Relaxed structures from a DFT study of Sn(NMe2)4 adsorbed on bare Si(100), with buckled dimers (p(2×2))

They can include metastable forms and reference structures, such as a clean host or a free molecule. Learned potentials proposed many of the starting structures, and made any amorphous part.

A slab (C8H40N4Si56Sn), relaxed in r2SCAN+rVV10 with the first 32 atoms held:
109
Lattice="10.8715 0 0 0 10.8715 0 0 0 33" pbc="T T F"
H 0.814 0.797 5.007
H 6.227 0.815 5
H 1.92 1.904 5.007
H 7.338 1.927 5
H 3.515 3.532 5.007
H 8.969 3.509 5
H 4.622 4.638 5.007
H 10.08 4.62 5
H 6.25 6.233 5.007
H 0.791 6.251 5
H 7.356 7.339 5.007
H 1.903 7.362 5
H 3.533 8.945 5
H 8.951 8.968 5.007
H 4.644 10.056 5
H 10.057 10.074 5.007
Si 0 0 5.929
Si 5.436 0 5.929
Si 2.718 2.718 5.929
Si 8.154 2.718 5.929
Si 0 5.436 5.929
Si 5.436 5.436 5.929
Si 2.718 8.154 5.929
Si 8.154 8.154 5.929
Si 4.077 1.359 7.287
Si 9.513 1.359 7.287
Si 1.359 4.077 7.287
Si 6.795 4.077 7.287
Si 4.077 6.795 7.287
Si 9.513 6.795 7.287
Si 1.359 9.513 7.287
Si 6.795 9.513 7.287
Si 8.136 0.032 8.642
Si 5.482 2.68 8.641
Si 2.724 5.443 8.649
Si 8.169 5.423 8.641
Si 0.029 8.117 8.635
Si 5.386 8.194 8.643
Si 2.729 10.86 8.644
Si 10.835 2.739 8.653
Si 1.341 1.348 9.934
Si 4.132 4.068 9.924
Si 6.776 6.814 9.897
Si 9.521 9.51 9.89
Si 6.814 1.366 10.108
Si 9.488 4.076 10.087
Si 1.372 6.781 10.068
Si 4.055 9.539 10.099
Si 2.739 2.713 11.222
Si 8.11 8.204 11.186
Si 5.521 5.404 11.263
Si 10.863 10.833 11.262
Si 5.428 0.02 11.5
Si 8.159 2.73 11.542
Si 0.004 5.43 11.452
Si 2.702 8.147 11.484
Si 9.408 6.895 12.589
Si 9.626 1.288 12.734
Si 1.367 3.937 12.718
Si 4.196 6.753 12.679
Si 6.861 9.471 12.749
Si 4.091 1.526 12.768
Si 1.245 9.492 12.82
Si 6.714 4.121 12.864
Si 2.036 0.705 13.495
Si 3.421 4.722 13.463
Si 6.009 7.628 13.946
Si 7.762 5.981 13.991
Si 10.235 8.593 13.985
Si 8.665 10.388 13.961
Si 0.446 2.25 14.092
Si 4.989 3.182 14.226
H 6.409 0.686 15.143
H 0.193 4.896 15.12
H 1.325 6.276 15.111
H 4.853 9.938 15.125
H 3.494 8.839 15.434
N 5.435 7.965 15.559
N 8.303 10.782 15.621
H 7.547 1.899 15.742
C 4.529 9.088 15.729
C 0.821 5.524 15.757
C 7.222 0.852 15.852
H 4.048 6.394 15.956
Sn 9.241 7.09 16.051
H 1.606 4.876 16.173
H 5.75 6.016 16.29
C 5.002 6.812 16.329
H 10.219 10.308 16.364
H 9.798 1.153 16.493
C 9.399 0.131 16.558
N 0.034 6.12 16.809
H 4.511 9.401 16.78
H 6.818 0.735 16.865
H 1.387 7.765 17.027
H 7.333 9.279 17.162
H 4.849 7.094 17.375
C 0.874 6.985 17.623
H 9.049 10.835 17.582
N 8.518 7.699 17.864
C 7.452 8.657 18.048
H 1.656 6.385 18.107
H 6.488 8.171 18.259
H 0.29 7.481 18.399
H 9.351 5.995 18.779
H 7.677 9.303 18.91
C 8.581 6.746 18.958
H 7.621 6.228 19.111
H 8.82 7.267 19.896

A slab (C8H40N4Si56Sn), relaxed in r2SCAN+rVV10 with the first 32 atoms held:
109
Lattice="10.8715 0 0 0 10.8715 0 0 0 33" pbc="T T F"
H 0.814 0.797 5.007
H 6.227 0.815 5
H 1.92 1.904 5.007
H 7.338 1.927 5
H 3.515 3.532 5.007
H 8.969 3.509 5
H 4.622 4.638 5.007
H 10.08 4.62 5
H 6.25 6.233 5.007
H 0.791 6.251 5
H 7.356 7.339 5.007
H 1.903 7.362 5
H 3.533 8.945 5
H 8.951 8.968 5.007
H 4.644 10.056 5
H 10.057 10.074 5.007
Si 0 0 5.929
Si 5.436 0 5.929
Si 2.718 2.718 5.929
Si 8.154 2.718 5.929
Si 0 5.436 5.929
Si 5.436 5.436 5.929
Si 2.718 8.154 5.929
Si 8.154 8.154 5.929
Si 4.077 1.359 7.287
Si 9.513 1.359 7.287
Si 1.359 4.077 7.287
Si 6.795 4.077 7.287
Si 4.077 6.795 7.287
Si 9.513 6.795 7.287
Si 1.359 9.513 7.287
Si 6.795 9.513 7.287
Si 8.132 0.039 8.634
Si 5.472 2.692 8.65
Si 2.725 5.442 8.648
Si 8.171 5.411 8.642
Si 0.042 8.114 8.634
Si 5.383 8.193 8.639
Si 10.838 2.734 8.652
Si 2.727 10.86 8.651
Si 1.347 1.357 9.947
Si 4.115 4.076 9.948
Si 6.759 6.794 9.88
Si 9.534 9.524 9.864
Si 6.81 1.369 10.103
Si 9.491 4.059 10.093
Si 1.389 6.777 10.075
Si 4.056 9.533 10.102
Si 8.118 8.195 11.108
Si 2.723 2.725 11.257
Si 5.498 5.422 11.286
Si 10.858 10.844 11.261
Si 0.019 5.413 11.441
Si 5.418 0.033 11.492
Si 2.722 8.139 11.506
Si 8.151 2.715 11.553
Si 9.406 6.891 12.504
Si 6.885 9.454 12.655
Si 9.634 1.283 12.766
Si 4.086 1.532 12.796
Si 1.365 3.949 12.763
Si 4.21 6.76 12.757
Si 1.236 9.49 12.801
Si 6.692 4.113 12.851
Si 2.023 0.705 13.508
Si 3.381 4.762 13.635
Si 7.786 5.962 13.91
Si 6.082 7.669 13.943
Si 8.66 10.336 13.908
Si 10.25 8.52 13.958
Si 0.432 2.255 14.147
Si 5.012 3.164 14.28
H 5.395 10.231 15.066
H 2.304 5.577 15.264
H 8.227 10.692 15.3
H 1.659 7.241 15.374
N 5.762 8.221 15.574
H 3.943 9.341 15.568
C 5.026 9.462 15.748
C 1.731 6.311 15.947
Sn 9.495 6.676 15.931
N 0.481 5.813 16.338
H 7.361 4.574 16.398
H 5.925 6.295 16.391
H 4.293 6.98 16.475
C 5.364 7.216 16.544
H 0.514 9.348 16.549
H 1.12 3.829 16.617
H 2.419 6.446 16.796
H 5.15 9.832 16.773
C 0.577 4.622 17.153
N 9.584 8.649 17.309
H 10.457 4.24 17.39
C 7.679 4.715 17.436
H 7.558 8.715 17.36
C 8.491 9.242 17.549
C 10.845 9.337 17.5
N 8.511 5.883 17.575
H 5.562 7.565 17.566
H 8.194 3.787 17.742
H 10.707 10.365 17.844
H 8.461 10.27 17.916
H 1.111 4.819 18.096
H 6.769 4.792 18.052
H 0.578 8.777 18.217
C 9.004 6.031 18.922
H 9.726 6.846 18.993
H 9.503 5.118 19.291
H 8.185 6.25 19.626

A slab (C8H40N4Si56Sn), relaxed in r2SCAN+rVV10 with the first 32 atoms held:
109
Lattice="10.8715 0 0 0 10.8715 0 0 0 33" pbc="T T F"
H 0.814 0.797 5.007
H 6.227 0.815 5
H 1.92 1.904 5.007
H 7.338 1.927 5
H 3.515 3.532 5.007
H 8.969 3.509 5
H 4.622 4.638 5.007
H 10.08 4.62 5
H 6.25 6.233 5.007
H 0.791 6.251 5
H 7.356 7.339 5.007
H 1.903 7.362 5
H 3.533 8.945 5
H 8.951 8.968 5.007
H 4.644 10.056 5
H 10.057 10.074 5.007
Si 0 0 5.929
Si 5.436 0 5.929
Si 2.718 2.718 5.929
Si 8.154 2.718 5.929
Si 0 5.436 5.929
Si 5.436 5.436 5.929
Si 2.718 8.154 5.929
Si 8.154 8.154 5.929
Si 4.077 1.359 7.287
Si 9.513 1.359 7.287
Si 1.359 4.077 7.287
Si 6.795 4.077 7.287
Si 4.077 6.795 7.287
Si 9.513 6.795 7.287
Si 1.359 9.513 7.287
Si 6.795 9.513 7.287
Si 8.132 0.024 8.642
Si 5.475 2.682 8.645
Si 10.83 2.753 8.645
Si 2.7 5.447 8.644
Si 8.175 5.413 8.647
Si 0.033 8.118 8.637
Si 5.416 8.186 8.642
Si 2.729 10.863 8.649
Si 1.33 1.368 9.922
Si 4.096 4.069 9.91
Si 6.804 6.812 9.914
Si 9.516 9.499 9.892
Si 6.818 1.364 10.105
Si 9.491 4.069 10.106
Si 1.355 6.772 10.086
Si 4.085 9.535 10.076
Si 10.824 0.007 11.229
Si 2.716 2.722 11.236
Si 5.485 5.404 11.221
Si 8.201 8.134 11.235
Si 2.73 8.154 11.44
Si 5.45 0.006 11.498
Si 10.846 5.437 11.501
Si 8.141 2.724 11.551
Si 4.191 6.759 12.68
Si 6.907 9.42 12.709
Si 1.264 9.539 12.683
Si 9.626 1.302 12.787
Si 4.093 1.515 12.764
Si 1.335 3.939 12.75
Si 6.722 4.196 12.788
Si 9.367 6.8 12.768
Si 2.022 0.73 13.459
Si 3.396 4.723 13.453
Si 6.102 7.519 13.863
Si 8.723 10.303 13.937
Si 10.427 8.536 13.979
Si 5 3.221 14.139
Si 0.439 2.274 14.179
Si 7.739 5.81 14.204
H 3.648 8.83 14.824
H 4.926 10.048 14.832
H 6.32 0.678 14.923
H 7.61 1.848 15.218
H 10.331 6.036 15.352
C 4.521 9.198 15.381
N 0.171 8.013 15.516
N 5.529 8.134 15.511
C 7.145 0.927 15.59
N 8.131 10.702 15.633
H 1.142 6.178 15.913
H 4.048 6.663 15.907
H 1.19 9.813 15.924
C 0.139 6.631 15.961
H 9.692 1.156 16.223
C 1.037 8.817 16.35
H 5.688 6.23 16.423
C 4.972 7.053 16.351
H 4.186 9.525 16.366
H 2.021 8.341 16.458
C 9.212 0.233 16.562
H 6.756 1.125 16.589
H 9.963 10.32 16.621
Sn 7.553 8.612 16.692
H 10.66 6.567 16.999
H 4.754 7.441 17.351
H 0.625 8.935 17.363
H 5.244 0.011 17.517
H 8.786 0.392 17.558
N 6.601 9.482 18.314
C 5.537 10.444 18.47
H 4.636 9.995 18.922
H 5.839 0.401 19.13
H 7.83 8.235 19.482
C 7.023 8.965 19.599
H 6.201 8.463 20.134
H 7.396 9.765 20.258

A slab (C8H40N4Si56Sn), relaxed in r2SCAN+rVV10 with the first 32 atoms held:
109
Lattice="10.8715 0 0 0 10.8715 0 0 0 33" pbc="T T F"
H 0.814 0.797 5.007
H 6.227 0.815 5
H 1.92 1.904 5.007
H 7.338 1.927 5
H 3.515 3.532 5.007
H 8.969 3.509 5
H 4.622 4.638 5.007
H 10.08 4.62 5
H 6.25 6.233 5.007
H 0.791 6.251 5
H 7.356 7.339 5.007
H 1.903 7.362 5
H 3.533 8.945 5
H 8.951 8.968 5.007
H 4.644 10.056 5
H 10.057 10.074 5.007
Si 0 0 5.929
Si 5.436 0 5.929
Si 2.718 2.718 5.929
Si 8.154 2.718 5.929
Si 0 5.436 5.929
Si 5.436 5.436 5.929
Si 2.718 8.154 5.929
Si 8.154 8.154 5.929
Si 4.077 1.359 7.287
Si 9.513 1.359 7.287
Si 1.359 4.077 7.287
Si 6.795 4.077 7.287
Si 4.077 6.795 7.287
Si 9.513 6.795 7.287
Si 1.359 9.513 7.287
Si 6.795 9.513 7.287
Si 8.13 0.025 8.619
Si 5.474 2.68 8.643
Si 10.831 2.759 8.644
Si 2.719 5.435 8.647
Si 0.059 8.095 8.634
Si 5.395 8.194 8.644
Si 8.162 5.426 8.658
Si 2.728 10.864 8.658
Si 9.525 9.501 9.831
Si 1.351 1.403 9.926
Si 4.102 4.052 9.929
Si 6.751 6.803 9.926
Si 6.812 1.342 10.083
Si 9.501 4.088 10.104
Si 1.395 6.759 10.1
Si 4.066 9.525 10.104
Si 8.176 8.179 11.168
Si 10.847 10.85 11.168
Si 2.715 2.74 11.285
Si 5.414 5.439 11.285
Si 5.443 0.013 11.497
Si 8.141 2.711 11.497
Si 0.03 5.409 11.511
Si 2.745 8.124 11.511
Si 9.646 1.323 12.721
Si 9.518 6.951 12.66
Si 6.831 9.38 12.721
Si 1.203 9.507 12.66
Si 4.11 1.518 12.783
Si 1.418 3.961 12.829
Si 6.636 4.044 12.783
Si 4.193 6.737 12.828
Si 2.043 0.684 13.41
Si 7.47 6.111 13.41
Si 8.876 10.15 13.521
Si 3.255 4.899 14.027
Si 0.449 2.201 14.132
Si 5.953 7.705 14.131
Si 10.496 8.53 14.163
Si 5 3.154 14.261
H 10.536 4.798 15.07
H 3.354 8.489 15.068
H 9.171 5.917 15.23
H 2.237 9.857 15.23
C 9.808 5.2 15.777
C 2.953 9.218 15.777
N 2.86 5.295 15.875
H 1.477 3.683 16.139
H 9.165 4.37 16.101
H 4.472 6.677 16.136
H 3.785 9.859 16.101
H 3.189 3.248 16.347
H 4.907 4.966 16.348
C 2.436 4.019 16.535
C 4.136 5.72 16.535
Sn 1.379 6.775 16.806
N 10.436 5.801 16.924
N 2.352 8.59 16.923
H 8.989 7.366 17.113
H 0.788 10.038 17.11
H 2.354 4.182 17.611
H 3.973 5.803 17.61
C 9.463 6.561 17.697
C 1.591 9.564 17.695
H 8.666 5.88 18.023
H 2.272 10.36 18.023
H 9.926 6.99 18.587
H 1.16 9.1 18.585
N 1.769 6.386 18.773
H 0.372 4.83 18.948
H 3.323 7.786 18.947
C 1.114 5.354 19.547
C 2.8 7.043 19.547
H 1.84 4.616 19.926
H 3.539 6.319 19.925
H 0.609 5.777 20.429
H 2.376 7.548 20.428

A slab (C8H40N4Si56Sn), relaxed in r2SCAN+rVV10 with the first 32 atoms held:
109
Lattice="10.8715 0 0 0 10.8715 0 0 0 33" pbc="T T F"
H 0.814 0.797 5.007
H 6.227 0.815 5
H 1.92 1.904 5.007
H 7.338 1.927 5
H 3.515 3.532 5.007
H 8.969 3.509 5
H 4.622 4.638 5.007
H 10.08 4.62 5
H 6.25 6.233 5.007
H 0.791 6.251 5
H 7.356 7.339 5.007
H 1.903 7.362 5
H 3.533 8.945 5
H 8.951 8.968 5.007
H 4.644 10.056 5
H 10.057 10.074 5.007
Si 0 0 5.929
Si 5.436 0 5.929
Si 2.718 2.718 5.929
Si 8.154 2.718 5.929
Si 0 5.436 5.929
Si 5.436 5.436 5.929
Si 2.718 8.154 5.929
Si 8.154 8.154 5.929
Si 4.077 1.359 7.287
Si 9.513 1.359 7.287
Si 1.359 4.077 7.287
Si 6.795 4.077 7.287
Si 4.077 6.795 7.287
Si 9.513 6.795 7.287
Si 1.359 9.513 7.287
Si 6.795 9.513 7.287
Si 8.13 0.024 8.619
Si 5.474 2.68 8.643
Si 10.831 2.76 8.644
Si 2.718 5.436 8.647
Si 0.059 8.095 8.634
Si 5.394 8.195 8.644
Si 8.162 5.426 8.658
Si 2.728 10.864 8.658
Si 9.525 9.5 9.833
Si 1.351 1.403 9.926
Si 4.102 4.053 9.929
Si 6.751 6.803 9.926
Si 6.812 1.342 10.082
Si 9.502 4.09 10.104
Si 1.394 6.759 10.101
Si 4.064 9.524 10.104
Si 8.175 8.178 11.169
Si 10.848 10.851 11.169
Si 2.715 2.741 11.284
Si 5.413 5.439 11.285
Si 5.443 0.012 11.495
Si 8.142 2.711 11.495
Si 0.03 5.41 11.513
Si 2.744 8.124 11.513
Si 9.645 1.324 12.72
Si 9.518 6.952 12.663
Si 6.83 9.38 12.721
Si 1.202 9.507 12.664
Si 4.109 1.516 12.781
Si 1.418 3.961 12.829
Si 6.638 4.045 12.781
Si 4.193 6.736 12.83
Si 2.042 0.684 13.411
Si 7.47 6.112 13.413
Si 8.874 10.151 13.518
Si 3.26 4.894 14.026
Si 0.448 2.201 14.131
Si 5.952 7.707 14.132
Si 10.492 8.533 14.167
Si 5.005 3.149 14.255
H 10.547 4.812 15.066
H 3.333 8.479 15.075
H 9.189 5.937 15.245
H 2.202 9.831 15.261
C 9.821 5.207 15.779
C 2.936 9.201 15.791
N 2.874 5.277 15.881
H 1.492 3.665 16.141
H 9.173 4.375 16.089
H 4.484 6.661 16.144
H 3.765 9.851 16.102
H 3.205 3.225 16.333
H 4.925 4.949 16.336
C 2.453 3.996 16.534
C 4.154 5.699 16.536
Sn 1.401 6.745 16.834
N 10.454 5.783 16.937
N 2.365 8.561 16.948
H 9.009 7.346 17.156
H 0.806 10.008 17.182
H 2.381 4.149 17.611
H 3.999 5.771 17.613
C 9.485 6.533 17.726
C 1.619 9.526 17.746
H 8.69 5.848 18.047
H 2.307 10.317 18.071
H 9.953 6.949 18.62
H 1.204 9.052 18.638
N 1.795 6.339 18.794
H 0.394 4.786 18.956
H 3.353 7.734 18.974
C 1.139 5.301 19.559
C 2.832 6.986 19.569
H 1.864 4.557 19.928
H 3.572 6.257 19.936
H 0.638 5.717 20.447
H 2.413 7.483 20.458

The free adsorbate (C8H24N4Sn), relaxed in r2SCAN+rVV10:
37
C8H24N4Sn
Sn 0.005 -0.005 -0.006
C 0.024 2.984 0.204
N 0.641 1.866 -0.485
C 0.903 2.165 -1.88
H -0.901 3.332 -0.286
H 0.714 3.838 0.233
H -0.222 2.716 1.233
H 1.308 1.291 -2.393
H 1.641 2.975 -1.96
H 0.003 2.492 -2.426
C 0.958 -2.658 -1.038
N 1.234 -1.234 -1.063
C 2.658 -0.957 -1.038
H 1.425 -3.172 -0.182
H 1.343 -3.133 -1.95
H -0.117 -2.842 -0.994
H 2.842 0.118 -0.993
H 3.172 -1.425 -0.182
H 3.134 -1.342 -1.95
C -2.984 -0.026 0.205
N -1.866 -0.642 -0.484
C -2.165 -0.905 -1.879
H -3.837 -0.717 0.235
H -2.715 0.22 1.234
H -3.333 0.899 -0.284
H -2.975 -1.643 -1.959
H -1.291 -1.308 -2.393
H -2.493 -0.004 -2.425
C 1.154 0.549 2.714
N 0 0.001 2.027
C -0.547 -1.154 2.714
H 1.581 1.378 2.148
H 1.95 -0.196 2.877
H 0.86 0.93 3.701
H -1.376 -1.582 2.148
H -0.928 -0.86 3.702
H 0.199 -1.949 2.878
